Relaxed surfaces of Sc7Zr11B34HgBi (P3m1)

Miller indices refer to the conventional cell with roughly a = 3.2 Å, c = 67.2 Å. A slab's termination, or an adsorbate's site, needn't be the most stable one. Unless it was free, the lattice is the bulk crystal's, which may come from another functional.

A (0001) slab (34 B, 1 Bi, 1 Hg, 7 Sc and 11 Zr atoms), relaxed in PBEsol with the first 48 atoms held:
54
Lattice="3.1537 0 0 -1.5769 2.7312 0 0 0 79.2363" pbc="T T F"
B 1.577 0.91 11.698
B 0 1.821 11.71
Zr 0 0 13.477
B 1.577 0.91 15.23
B 0 1.821 15.232
Zr 0 0 16.977
B 1.577 0.91 18.74
B 0 1.821 18.741
Sc 0 0 20.476
B 1.577 0.91 22.208
B 0 1.821 22.208
Zr 0 0 23.973
B 1.577 0.91 25.721
B 0 1.821 25.721
Zr 0 0 27.467
B 1.577 0.91 29.231
B 0 1.821 29.231
Sc 0 0 30.972
B 1.577 0.91 32.702
B 0 1.821 32.702
Zr 0 0 34.461
B 1.577 0.91 36.221
B 0 1.821 36.222
Sc 0 0 37.952
B 1.577 0.91 39.693
B 0 1.821 39.693
Zr 0 0 41.458
B 1.577 0.91 43.203
B 0 1.821 43.203
Zr 0 0 44.95
B 1.577 0.91 46.716
B 0 1.821 46.716
Sc 0 0 48.448
B 1.577 0.91 50.183
B 0 1.821 50.183
Zr 0 0 51.949
B 1.577 0.91 53.694
B 0 1.821 53.694
Zr 0 0 55.44
B 1.577 0.91 57.206
B 0 1.821 57.206
Sc 0 0 58.937
B 1.577 0.91 60.673
B 0 1.821 60.673
Zr 0 0 62.437
B 1.577 0.91 64.182
B 0 1.821 64.182
Zr 0 0 65.934
Bi 0 1.821 7.451
Sc 0 0 10.054
B 1.577 0.91 67.713
B 0 1.821 67.709
Sc 0 0 69.37
Hg 0 1.821 71.821

A (10-15) slab (136 B, 4 Bi, 4 Hg, 28 Sc and 44 Zr atoms), relaxed in PBEsol with the first 111 atoms held:
216
Lattice="3.1537 0 0 1.5769 68.6358 0 0 0 29.0547" pbc="T T F"
B 3.154 11.498 11.831
Zr 3.154 2.579 11.878
B 1.577 25.775 11.942
B 1.577 7.918 12.033
Zr 1.577 16.833 11.985
B 3.154 40.001 12.043
B 3.154 22.144 12.134
Zr 3.154 31.088 12.092
B 1.577 36.422 12.246
Zr 1.577 45.334 12.197
B 1.577 54.263 12.152
B 3.154 50.643 12.346
Sc 3.154 59.508 12.288
B 1.577 0.666 12.418
B 3.154 14.941 12.53
Zr 3.154 6.009 12.574
B 1.577 29.177 12.633
B 1.577 11.317 12.723
Sc 1.577 20.268 12.682
B 3.154 43.441 12.742
B 3.154 25.594 12.834
Zr 3.154 34.51 12.787
B 1.577 39.819 12.936
Sc 1.577 48.761 12.893
B 1.577 57.717 12.853
B 3.154 54.082 13.044
B 1.577 4.118 13.119
B 3.154 18.38 13.228
B 3.154 0.474 13.308
Sc 3.154 9.439 13.27
B 1.577 32.617 13.331
B 1.577 14.76 13.422
Zr 1.577 23.687 13.376
B 3.154 46.883 13.441
B 3.154 28.996 13.525
Sc 3.154 37.938 13.483
B 1.577 43.26 13.634
Zr 1.577 52.191 13.589
B 3.154 57.542 13.747
Hg 1.577 61.666 13.655
B 1.577 7.557 13.817
B 3.154 21.782 13.918
Sc 3.154 67.324 13.875
B 3.154 3.935 14.011
Zr 3.154 12.866 13.966
B 1.577 36.06 14.03
B 1.577 18.199 14.12
Sc 1.577 27.109 14.071
B 3.154 50.281 14.13
B 3.154 32.436 14.223
Zr 3.154 41.369 14.179
B 1.577 46.702 14.333
Zr 1.577 55.618 14.285
Bi 1.577 64.633 14.257
B 1.577 10.955 14.507
Zr 1.577 2.036 14.554
B 3.154 25.232 14.619
B 3.154 7.375 14.709
Zr 3.154 16.29 14.661
B 1.577 39.457 14.72
B 1.577 21.601 14.811
Zr 1.577 30.544 14.768
B 3.154 53.719 14.829
B 3.154 35.878 14.922
Zr 3.154 44.79 14.874
B 1.577 50.1 15.023
Sc 1.577 58.965 14.965
B 3.154 0.123 15.095
B 1.577 14.398 15.206
Zr 1.577 5.466 15.251
B 3.154 28.634 15.309
B 3.154 10.774 15.399
Sc 3.154 19.724 15.359
B 1.577 42.898 15.418
B 1.577 25.05 15.511
Zr 1.577 33.967 15.463
B 3.154 57.173 15.53
B 3.154 39.276 15.612
Sc 3.154 48.218 15.57
B 1.577 53.539 15.721
B 3.154 3.574 15.796
Sc 1.577 8.896 15.947
B 1.577 17.837 15.904
B 3.154 32.074 16.008
B 3.154 68.567 15.985
B 3.154 14.216 16.098
Zr 3.154 23.144 16.053
B 1.577 46.34 16.117
B 1.577 28.452 16.202
Sc 1.577 37.395 16.159
B 3.154 42.716 16.311
Zr 3.154 51.647 16.266
Hg 3.154 61.123 16.332
B 1.577 56.999 16.423
B 3.154 7.013 16.494
Zr 1.577 12.322 16.643
B 1.577 21.239 16.595
Sc 1.577 66.781 16.551
B 1.577 3.391 16.687
Sc 3.154 26.565 16.747
B 3.154 35.516 16.707
B 3.154 17.656 16.797
B 1.577 49.738 16.807
B 1.577 31.893 16.9
Zr 1.577 40.825 16.856
Bi 3.154 64.09 16.934
B 3.154 46.159 17.009
Zr 3.154 55.075 16.962
Zr 3.154 1.492 17.231
B 3.154 10.412 17.184
B 1.577 24.688 17.295
B 1.577 58.675 7.85
B 3.154 19.382 8.237
B 3.154 58.573 8.334
B 3.154 47.888 8.453
B 1.577 19.275 8.704
B 1.577 8.561 8.829
B 1.577 47.785 8.919
B 1.577 37.057 9.041
Zr 1.577 56.596 8.953
B 3.154 8.459 9.295
Zr 3.154 17.273 9.315
B 3.154 36.955 9.511
Zr 3.154 45.78 9.528
B 3.154 26.238 9.633
B 3.154 54.865 9.607
Sc 1.577 60.067 9.632
Zr 1.577 6.454 9.91
B 1.577 15.544 9.96
B 3.154 1.102 10.078
Sc 3.154 20.842 10.056
B 1.577 26.136 10.107
Zr 1.577 34.957 10.123
B 1.577 44.047 10.169
B 3.154 58.228 10.175
Sc 3.154 49.358 10.267
B 1.577 54.6 10.336
B 3.154 4.737 10.546
B 1.577 18.909 10.544
B 1.577 1.004 10.575
Sc 1.577 10.032 10.641
B 3.154 15.276 10.7
Zr 3.154 24.179 10.737
B 3.154 33.223 10.759
B 1.577 47.414 10.758
Sc 1.577 38.53 10.852
B 3.154 43.776 10.908
Zr 3.154 52.748 10.94
Hg 3.154 62.259 10.881
B 3.154 8.091 11.141
B 1.577 58.053 11.061
Bi 3.154 65.215 11.109
Sc 1.577 67.771 11.214
B 1.577 4.485 11.306
Zr 1.577 13.425 11.316
B 1.577 22.31 11.293
B 3.154 18.723 11.426
Sc 3.154 27.701 11.444
B 3.154 36.592 11.355
B 1.577 32.95 11.498
Zr 1.577 41.926 11.527
B 1.577 50.835 11.505
B 3.154 47.226 11.638
Zr 3.154 56.169 11.647
B 1.577 6.814 17.334
Zr 1.577 15.731 17.313
Zr 3.154 29.994 17.405
B 3.154 38.933 17.415
B 3.154 21.055 17.478
B 1.577 35.324 17.547
Zr 1.577 44.232 17.525
B 1.577 53.213 17.552
Sc 3.154 58.408 17.644
B 3.154 49.568 17.698
B 3.154 68.256 17.798
Zr 3.154 4.894 17.905
B 3.154 13.879 17.931
Sc 1.577 19.127 17.984
B 1.577 28.109 17.996
B 1.577 10.236 18.073
B 3.154 24.522 18.136
Zr 3.154 33.407 18.109
B 3.154 42.383 18.144
Sc 1.577 47.629 18.202
B 1.577 38.743 18.294
B 3.154 52.942 18.294
B 1.577 3.033 18.541
Sc 3.154 8.294 18.568
B 1.577 68.034 18.642
B 1.577 13.607 18.671
Zr 1.577 22.653 18.691
B 1.577 31.551 18.716
Sc 3.154 36.8 18.784
B 3.154 27.926 18.876
B 1.577 42.111 18.883
Zr 1.577 51.201 18.927
Hg 1.577 60.636 19.091
B 3.154 2.729 19.282
Zr 3.154 11.869 19.305
B 3.154 20.695 19.318
Sc 3.154 66.283 19.311
Sc 1.577 25.992 19.37
B 3.154 31.279 19.447
Zr 3.154 40.379 19.524
B 3.154 49.205 19.542
Zr 1.577 1.007 19.848
B 1.577 20.594 19.793
B 1.577 9.868 19.914
B 1.577 49.104 20.012
Zr 1.577 29.557 20.095
B 1.577 38.373 20.133
Bi 1.577 63.689 20.061
B 3.154 9.764 20.382
B 3.154 38.27 20.6
B 3.154 27.562 20.717
B 1.577 27.456 21.185

A (10-16) slab (136 B, 4 Bi, 4 Hg, 28 Sc and 44 Zr atoms), relaxed in PBEsol with the first 114 atoms held:
216
Lattice="3.1537 0 0 0 69.231 0 0 0 28.9972" pbc="T T F"
B 1.577 14.022 11.714
B 1.577 6.809 11.831
Zr 0 33.782 11.843
Bi 0 64.473 11.824
B 0 3.183 11.885
Zr 1.577 22.945 12.014
B 0 49.921 12.027
B 1.577 53.545 11.973
B 0 42.709 12.144
Zr 0 12.109 12.185
B 1.577 39.082 12.197
B 1.577 31.87 12.314
Sc 0 58.781 12.312
Zr 1.577 1.264 12.354
B 0 28.244 12.368
B 1.577 17.432 12.545
B 0 21.02 12.482
Sc 1.577 48.019 12.501
B 0 6.593 12.716
B 1.577 10.178 12.652
Sc 0 37.181 12.671
Sc 1.577 26.337 12.841
B 1.577 56.969 12.807
B 0 68.563 12.821
B 0 53.33 12.858
Zr 0 15.503 13.012
B 1.577 42.493 13.028
B 0 46.121 12.975
B 1.577 35.283 13.146
Zr 1.577 4.665 13.183
B 0 31.654 13.199
B 0 24.44 13.315
Zr 1.577 51.419 13.329
B 1.577 20.805 13.367
B 0 9.963 13.537
B 1.577 13.591 13.484
Zr 0 40.582 13.5
B 0 2.754 13.654
Zr 1.577 29.743 13.67
B 0 56.76 13.693
B 1.577 68.336 13.702
Sc 0 18.908 13.842
B 0 49.49 13.796
Hg 1.577 60.885 13.761
B 1.577 45.906 13.86
Sc 1.577 8.065 14.011
B 0 35.067 14.03
B 1.577 38.651 13.967
B 0 27.813 14.137
B 1.577 24.224 14.2
Zr 1.577 54.817 14.157
Sc 0 66.53 14.199
B 1.577 17.001 14.314
Zr 0 43.974 14.326
B 0 13.376 14.368
B 1.577 2.536 14.538
B 0 6.163 14.485
Zr 1.577 33.136 14.497
Bi 1.577 63.826 14.478
B 0 52.898 14.627
Zr 0 22.299 14.668
B 1.577 49.274 14.681
Zr 1.577 11.462 14.839
B 1.577 42.062 14.798
B 0 38.435 14.851
Zr 0 0.617 15.008
B 1.577 27.597 15.022
B 0 31.223 14.968
Sc 1.577 58.135 14.965
B 1.577 20.374 15.136
B 0 16.786 15.199
Sc 0 47.372 15.154
B 0 9.532 15.306
Sc 1.577 36.535 15.325
B 1.577 5.947 15.369
Sc 0 25.69 15.494
B 1.577 52.684 15.511
B 0 56.323 15.461
B 1.577 67.916 15.474
B 1.577 45.475 15.629
Zr 1.577 14.857 15.666
B 0 41.846 15.682
Zr 0 4.018 15.836
B 0 34.636 15.8
B 1.577 31.008 15.853
B 0 20.158 16.02
B 1.577 23.794 15.969
Zr 0 50.772 15.983
B 0 12.945 16.137
B 1.577 9.316 16.19
Zr 1.577 39.936 16.154
B 1.577 2.107 16.308
Zr 0 29.096 16.324
B 1.577 56.113 16.347
B 1.577 48.843 16.45
Hg 0 60.238 16.415
B 0 67.69 16.356
Sc 1.577 18.262 16.495
B 0 45.259 16.513
B 0 38.005 16.62
Sc 0 7.418 16.665
B 1.577 34.421 16.684
B 1.577 27.166 16.791
Zr 0 54.17 16.81
B 0 23.578 16.854
Sc 1.577 65.884 16.853
B 1.577 12.729 17.022
B 0 16.355 16.968
Zr 1.577 43.328 16.98
B 1.577 5.516 17.138
Bi 0 63.18 17.131
B 0 1.89 17.192
Zr 0 32.49 17.151
B 1.577 52.252 17.28
B 1.577 58.119 7.843
B 0 47.314 8.036
B 1.577 36.47 8.203
B 0 58 8.322
B 1.577 47.193 8.499
B 0 36.351 8.664
Zr 1.577 56 8.867
Zr 0 45.173 9.042
Zr 1.577 34.321 9.194
B 1.577 18.186 9.368
B 0 7.35 9.54
B 0 54.246 9.454
B 1.577 43.423 9.62
Sc 1.577 59.444 9.674
B 0 18.065 9.832
B 0 32.571 9.767
Sc 0 48.716 9.902
B 1.577 7.234 10.001
Sc 1.577 37.875 10.072
B 0 57.585 10.15
B 1.577 53.952 10.172
B 0 43.121 10.339
B 1.577 46.754 10.324
Zr 1.577 16.044 10.37
Zr 0 5.202 10.543
B 1.577 32.266 10.493
B 0 35.914 10.489
B 1.577 69.076 10.5
Zr 0 52.077 10.704
Zr 1.577 41.245 10.877
B 0 14.298 10.954
B 1.577 24.998 10.962
Zr 0 30.332 11.023
B 1.577 57.374 11.028
Hg 0 61.586 10.982
B 0 68.966 10.994
B 1.577 3.469 11.118
Sc 1.577 19.59 11.234
B 0 46.535 11.195
B 1.577 50.145 11.194
Sc 0 8.755 11.405
B 1.577 35.693 11.359
B 0 39.306 11.365
B 0 24.854 11.46
Zr 0 55.469 11.542
B 1.577 28.585 11.603
Sc 1.577 67.083 11.566
B 0 17.638 11.661
Zr 1.577 44.629 11.712
Zr 1.577 21.646 17.327
B 0 48.639 17.333
Zr 0 10.808 17.453
B 1.577 37.799 17.504
B 0 41.444 17.5
Sc 0 57.482 17.619
Zr 1.577 69.194 17.615
B 0 26.982 17.669
B 1.577 30.563 17.676
B 1.577 16.127 17.799
B 0 19.735 17.802
Sc 1.577 46.686 17.762
Sc 0 35.847 17.933
B 0 5.285 17.972
B 1.577 8.902 17.97
B 0 51.982 18.044
Sc 1.577 25.045 18.07
B 0 67.306 18.147
B 1.577 41.143 18.229
Zr 0 14.193 18.288
B 0 30.237 18.418
Zr 1.577 3.343 18.464
B 0 23.177 18.612
Zr 1.577 50.227 18.623
B 1.577 19.512 18.671
B 0 8.682 18.841
B 1.577 12.316 18.826
Zr 0 39.387 18.798
B 0 1.451 19.012
Zr 1.577 28.463 18.981
B 1.577 67.056 18.981
Sc 0 17.562 19.092
B 0 48.208 19.163
Hg 1.577 59.667 19.16
Sc 1.577 6.719 19.26
B 1.577 37.366 19.333
B 0 26.506 19.435
B 0 12.014 19.546
B 1.577 22.991 19.452
B 1.577 48.088 19.628
Sc 0 65.277 19.589
B 1.577 1.116 19.73
B 0 37.247 19.8
Zr 0 21.081 19.944
Zr 1.577 10.263 20.122
B 1.577 26.165 20.129
Zr 0 68.612 20.238
Bi 1.577 62.667 20.286
B 1.577 19.087 20.49
B 0 8.243 20.665
Sc 0 24.486 20.725
B 0 18.967 20.954
B 1.577 8.122 21.129

A (10-19) slab (136 B, 4 Bi, 4 Hg, 28 Sc and 44 Zr atoms), relaxed in PBEsol with the first 130 atoms held:
216
Lattice="3.1537 0 0 1.5769 71.6142 0 0 0 29.7815" pbc="T T F"
Zr 3.154 3.26 11.829
B 1.577 16.331 11.759
B 1.577 53.534 11.785
Sc 1.577 59.012 11.848
B 3.154 8.798 11.914
B 3.154 46.044 11.956
Zr 3.154 51.582 12.041
B 1.577 1.308 12.085
B 1.577 38.51 12.11
B 3.154 57.156 12.139
Zr 1.577 44.073 12.205
B 3.154 31.018 12.28
B 1.577 49.613 12.291
B 1.577 23.522 12.449
Sc 3.154 36.569 12.37
Zr 1.577 29.066 12.536
B 3.154 42.121 12.46
B 3.154 16.019 12.615
B 1.577 34.629 12.631
Zr 3.154 21.556 12.7
B 1.577 8.485 12.769
B 3.154 27.095 12.785
B 3.154 0.993 12.939
Zr 1.577 14.05 12.864
Sc 3.154 6.547 13.03
B 1.577 19.592 12.951
B 1.577 56.85 12.997
B 3.154 12.097 13.12
B 3.154 49.301 13.146
Zr 3.154 54.867 13.241
Zr 3.154 70.649 13.193
B 1.577 4.604 13.289
B 1.577 41.808 13.315
Sc 1.577 47.358 13.405
B 1.577 68.677 13.441
B 3.154 34.317 13.486
B 1.577 52.909 13.495
Hg 3.154 60.942 13.523
B 1.577 26.783 13.64
Zr 3.154 39.857 13.571
Zr 1.577 32.346 13.735
B 3.154 45.42 13.666
B 3.154 19.279 13.806
B 1.577 37.886 13.82
Sc 3.154 24.835 13.898
B 1.577 11.785 13.975
B 3.154 30.393 13.99
B 3.154 4.29 14.144
Sc 1.577 17.342 14.067
Zr 3.154 9.831 14.23
B 1.577 22.898 14.159
B 3.154 15.394 14.325
B 3.154 68.354 14.293
Zr 1.577 2.322 14.394
B 3.154 52.597 14.35
Sc 3.154 58.075 14.413
B 1.577 7.861 14.48
B 1.577 45.107 14.521
Zr 1.577 50.645 14.606
Bi 3.154 63.785 14.562
Sc 1.577 66.503 14.586
B 3.154 0.37 14.65
B 3.154 37.573 14.676
B 1.577 56.219 14.704
B 1.577 30.08 14.845
Zr 3.154 43.136 14.77
Sc 1.577 35.631 14.935
B 3.154 48.676 14.856
B 3.154 22.585 15.014
B 1.577 41.183 15.025
Zr 3.154 28.128 15.101
B 1.577 15.082 15.18
B 3.154 33.692 15.196
B 3.154 7.548 15.335
Zr 1.577 20.619 15.265
Zr 3.154 13.112 15.429
B 1.577 26.158 15.35
B 1.577 0.056 15.505
B 3.154 18.654 15.516
Sc 1.577 5.609 15.595
B 3.154 55.913 15.562
B 1.577 11.16 15.685
B 1.577 48.363 15.711
Zr 1.577 53.93 15.807
Zr 1.577 69.711 15.758
B 3.154 3.666 15.855
B 3.154 40.87 15.881
Sc 3.154 46.421 15.97
B 3.154 67.739 16.007
B 1.577 33.379 16.051
Zr 1.577 38.919 16.137
B 3.154 51.971 16.06
Hg 1.577 60.005 16.088
B 3.154 25.845 16.205
B 1.577 44.482 16.231
Zr 3.154 31.408 16.3
B 1.577 18.342 16.371
B 3.154 36.948 16.386
B 3.154 10.848 16.54
Sc 1.577 23.898 16.463
Sc 3.154 16.404 16.632
B 1.577 29.455 16.555
B 1.577 3.353 16.709
B 3.154 21.96 16.724
Zr 1.577 8.893 16.796
B 1.577 14.456 16.89
B 1.577 51.66 16.915
B 1.577 67.416 16.858
Zr 3.154 1.385 16.959
B 3.154 6.923 17.045
Sc 1.577 57.137 16.979
B 3.154 44.17 17.086
Bi 1.577 62.848 17.127
B 1.577 36.636 17.241
Zr 3.154 49.708 17.171
Sc 3.154 65.566 17.151
B 3.154 71.047 17.215
Zr 1.577 42.198 17.335
B 3.154 55.281 17.27
B 3.154 29.143 17.41
B 1.577 47.738 17.421
Sc 3.154 34.694 17.5
B 1.577 21.648 17.579
B 3.154 40.246 17.591
B 3.154 14.144 17.745
Zr 1.577 27.191 17.666
Zr 3.154 19.682 17.83
B 1.577 6.611 17.9
B 3.154 25.221 17.916
Zr 1.577 12.175 17.995
B 1.577 36.354 7.854
B 3.154 36.186 8.3
Sc 1.577 49.161 8.34
Zr 1.577 34.115 8.615
B 3.154 47.422 8.748
B 3.154 32.322 8.997
B 1.577 47.009 9.397
B 3.154 17.128 9.538
Zr 1.577 52.471 9.544
Zr 3.154 45.016 9.632
B 1.577 31.933 9.674
B 3.154 50.548 9.771
Sc 1.577 37.55 9.865
B 1.577 57.924 9.884
B 1.577 16.958 9.988
Zr 3.154 29.96 9.962
B 1.577 43.186 9.991
B 3.154 35.555 10.069
Zr 3.154 14.893 10.3
B 1.577 28.155 10.347
B 3.154 57.748 10.369
Sc 1.577 7.42 10.51
B 1.577 50.253 10.585
B 1.577 13.081 10.669
B 3.154 42.776 10.69
Zr 1.577 55.745 10.683
B 3.154 5.651 10.895
B 1.577 35.236 10.906
Sc 3.154 48.314 10.909
B 3.154 53.8 10.942
Zr 1.577 40.825 11.024
B 3.154 27.747 11.066
B 1.577 46.332 11.103
Zr 3.154 33.286 11.208
Sc 1.577 25.731 11.296
B 3.154 38.834 11.307
B 3.154 12.703 11.359
B 1.577 31.309 11.416
Sc 3.154 18.311 11.549
B 1.577 5.244 11.555
Zr 1.577 10.78 11.683
B 3.154 23.9 11.787
B 3.154 47.534 17.958
B 1.577 17.738 18.11
B 1.577 55.025 18.109
B 1.577 70.722 18.082
Sc 3.154 4.606 18.186
B 3.154 10.251 18.293
B 1.577 39.877 18.311
Zr 3.154 53.055 18.342
Zr 3.154 68.754 18.288
B 1.577 2.631 18.431
B 1.577 24.841 18.567
Hg 3.154 59.062 18.646
B 1.577 66.812 18.594
Zr 3.154 38.092 18.705
B 1.577 51.082 18.706
B 3.154 17.417 18.948
B 1.577 9.874 18.984
B 1.577 36.036 19.033
Sc 3.154 23.028 19.059
B 3.154 2.225 19.157
Sc 1.577 15.433 19.151
B 3.154 50.887 19.191
B 1.577 21.038 19.288
Zr 3.154 8.081 19.359
B 3.154 66.471 19.427
Zr 1.577 0.437 19.543
B 3.154 35.878 19.498
Sc 3.154 56.216 19.544
B 1.577 6.039 19.696
Sc 1.577 64.55 19.677
B 1.577 70.056 19.837
B 3.154 20.658 19.999
Bi 3.154 61.773 20.062
B 3.154 5.871 20.161
Zr 1.577 18.885 20.406
B 3.154 69.634 20.522
B 3.154 16.796 20.716
Zr 1.577 67.818 20.895
B 3.154 65.822 21.121
B 1.577 16.634 21.162
Hg 1.577 58.244 21.356
B 1.577 65.438 21.8
Sc 3.154 63.88 22.529
Bi 1.577 61.128 23.036

A (10-15) slab (136 B, 4 Bi, 4 Hg, 28 Sc and 44 Zr atoms), relaxed in PBEsol with the first 119 atoms held:
216
Lattice="3.1537 0 0 1.5769 68.6358 0 0 0 29.4125" pbc="T T F"
B 1.577 23.774 11.759
Zr 3.154 46.964 11.822
B 3.154 55.893 11.777
B 3.154 38.052 11.871
Sc 1.577 61.138 11.913
B 3.154 2.297 12.044
B 1.577 52.273 11.971
Zr 1.577 7.64 12.2
B 1.577 16.571 12.155
B 3.154 12.947 12.348
Sc 3.154 21.898 12.307
B 3.154 30.807 12.258
Zr 1.577 36.14 12.412
B 1.577 45.071 12.367
B 1.577 27.224 12.46
Sc 3.154 50.391 12.518
B 3.154 59.347 12.479
B 3.154 41.45 12.561
B 3.154 5.748 12.744
B 1.577 55.713 12.67
B 1.577 2.104 12.934
Sc 1.577 11.069 12.896
B 1.577 20.011 12.853
B 3.154 16.39 13.047
Zr 3.154 25.318 13.002
B 3.154 34.247 12.957
Sc 1.577 39.568 13.108
B 1.577 48.514 13.066
B 1.577 30.626 13.15
Zr 3.154 53.821 13.215
B 3.154 44.89 13.259
Hg 3.154 63.297 13.28
B 3.154 9.187 13.443
B 1.577 59.172 13.372
Sc 3.154 0.319 13.5
B 1.577 23.412 13.544
B 1.577 5.565 13.636
Zr 1.577 14.496 13.592
B 3.154 19.83 13.745
Sc 3.154 28.739 13.696
B 3.154 37.69 13.656
B 1.577 34.066 13.849
Zr 1.577 42.999 13.804
B 1.577 51.911 13.756
Zr 3.154 57.248 13.91
Bi 3.154 66.263 13.883
B 3.154 48.332 13.958
B 3.154 12.585 14.133
Zr 3.154 3.666 14.18
B 1.577 26.862 14.244
B 1.577 9.005 14.335
Zr 1.577 17.92 14.287
B 3.154 41.087 14.345
B 3.154 23.231 14.436
Zr 3.154 32.174 14.394
B 1.577 37.509 14.548
Zr 1.577 46.421 14.499
B 1.577 55.35 14.454
B 3.154 51.73 14.648
Sc 3.154 60.595 14.59
B 1.577 1.753 14.72
B 3.154 16.028 14.831
Zr 3.154 7.096 14.876
B 1.577 30.264 14.935
B 1.577 12.404 15.025
Sc 1.577 21.355 14.984
B 3.154 44.528 15.044
B 3.154 26.681 15.136
Zr 3.154 35.597 15.089
B 1.577 40.906 15.237
Sc 1.577 49.848 15.195
B 1.577 58.803 15.155
B 3.154 55.169 15.346
B 1.577 5.205 15.421
B 3.154 19.467 15.53
B 3.154 1.561 15.61
Sc 3.154 10.526 15.572
B 1.577 33.704 15.633
B 1.577 15.847 15.724
Zr 1.577 24.774 15.678
B 3.154 47.97 15.743
B 3.154 30.083 15.827
Sc 3.154 39.025 15.785
B 1.577 44.347 15.936
Zr 1.577 53.277 15.891
B 3.154 58.629 16.049
Hg 1.577 62.753 15.957
B 1.577 8.644 16.119
B 3.154 22.869 16.22
Sc 3.154 68.411 16.177
B 3.154 5.022 16.313
Zr 3.154 13.953 16.268
B 1.577 37.147 16.332
B 1.577 19.286 16.422
Sc 1.577 28.195 16.373
B 3.154 51.368 16.432
B 3.154 33.523 16.525
Zr 3.154 42.456 16.481
B 1.577 47.789 16.635
Zr 1.577 56.705 16.587
Bi 1.577 65.72 16.559
B 1.577 12.042 16.809
Zr 1.577 3.122 16.856
B 3.154 26.318 16.921
B 3.154 8.462 17.011
Zr 3.154 17.376 16.963
B 1.577 40.544 17.022
B 1.577 22.688 17.113
Zr 1.577 31.631 17.07
B 3.154 54.806 17.131
B 3.154 36.965 17.224
Zr 3.154 45.877 17.176
B 1.577 51.187 17.325
Sc 1.577 60.052 17.266
B 3.154 1.21 17.397
B 1.577 15.484 17.508
Zr 1.577 6.553 17.553
B 3.154 29.72 17.611
Sc 3.154 20.811 17.661
B 1.577 21.007 7.869
B 1.577 49.516 8.075
B 3.154 20.902 8.338
B 3.154 10.18 8.458
B 3.154 49.412 8.543
B 3.154 38.698 8.672
B 1.577 10.081 8.923
Zr 1.577 18.906 8.96
B 1.577 38.595 9.141
Zr 1.577 47.41 9.154
B 1.577 27.869 9.262
Zr 3.154 8.071 9.531
B 3.154 17.185 9.607
Sc 1.577 22.472 9.684
B 3.154 27.768 9.737
Zr 3.154 36.593 9.749
B 3.154 45.677 9.796
Sc 1.577 50.977 9.891
B 1.577 59.776 10.132
B 1.577 6.347 10.173
B 3.154 20.538 10.179
Sc 3.154 11.66 10.271
B 1.577 16.912 10.338
Zr 1.577 25.81 10.364
B 1.577 34.856 10.385
B 3.154 49.043 10.382
Sc 3.154 40.169 10.485
B 1.577 45.406 10.536
Zr 1.577 54.335 10.624
B 3.154 59.672 10.639
B 1.577 9.719 10.761
B 3.154 6.064 10.914
Zr 3.154 15.057 10.946
B 3.154 23.94 10.919
B 1.577 38.228 10.982
B 1.577 20.354 11.059
Sc 1.577 29.336 11.071
B 3.154 34.584 11.123
B 3.154 52.479 11.126
Zr 3.154 43.557 11.154
B 1.577 48.856 11.263
Zr 1.577 57.745 11.252
Zr 1.577 4.146 11.502
B 1.577 13.139 11.508
B 3.154 9.529 11.64
Zr 3.154 18.47 11.65
B 3.154 27.408 11.577
Zr 1.577 32.733 11.742
B 1.577 41.643 11.721
B 3.154 11.87 17.7
Zr 1.577 35.038 17.74
B 1.577 26.156 17.759
B 1.577 44.016 17.769
Sc 3.154 49.243 17.812
B 3.154 58.277 17.839
B 3.154 40.374 17.913
B 1.577 54.667 18.037
B 3.154 4.656 18.168
Sc 1.577 9.942 18.205
B 1.577 1.013 18.286
B 3.154 15.237 18.278
Zr 3.154 24.294 18.318
B 3.154 33.186 18.356
Sc 1.577 38.435 18.416
B 1.577 29.548 18.502
B 3.154 43.741 18.509
Zr 3.154 52.753 18.58
Hg 3.154 62.208 18.629
B 1.577 58.142 18.704
Sc 1.577 67.789 18.823
B 1.577 4.344 18.914
Zr 1.577 13.514 18.928
B 1.577 22.357 18.966
Sc 3.154 27.619 18.997
B 1.577 32.916 19.096
Zr 1.577 42.009 19.144
B 1.577 50.768 19.15
Zr 3.154 56.231 19.231
Zr 3.154 2.576 19.54
B 3.154 11.514 19.544
B 3.154 22.266 19.455
Bi 3.154 65.101 19.629
Zr 3.154 31.183 19.734
B 3.154 50.675 19.65
B 3.154 40.01 19.756
B 1.577 54.337 19.888
Sc 3.154 59.537 19.944
B 1.577 11.415 20.016
B 1.577 0.631 20.056
B 1.577 39.908 20.227
B 1.577 29.184 20.344
B 3.154 54.215 20.398
B 3.154 0.355 20.788
B 3.154 29.079 20.813
Hg 1.577 61.815 21.43
Sc 3.154 67.561 21.741
Bi 1.577 64.918 22.664
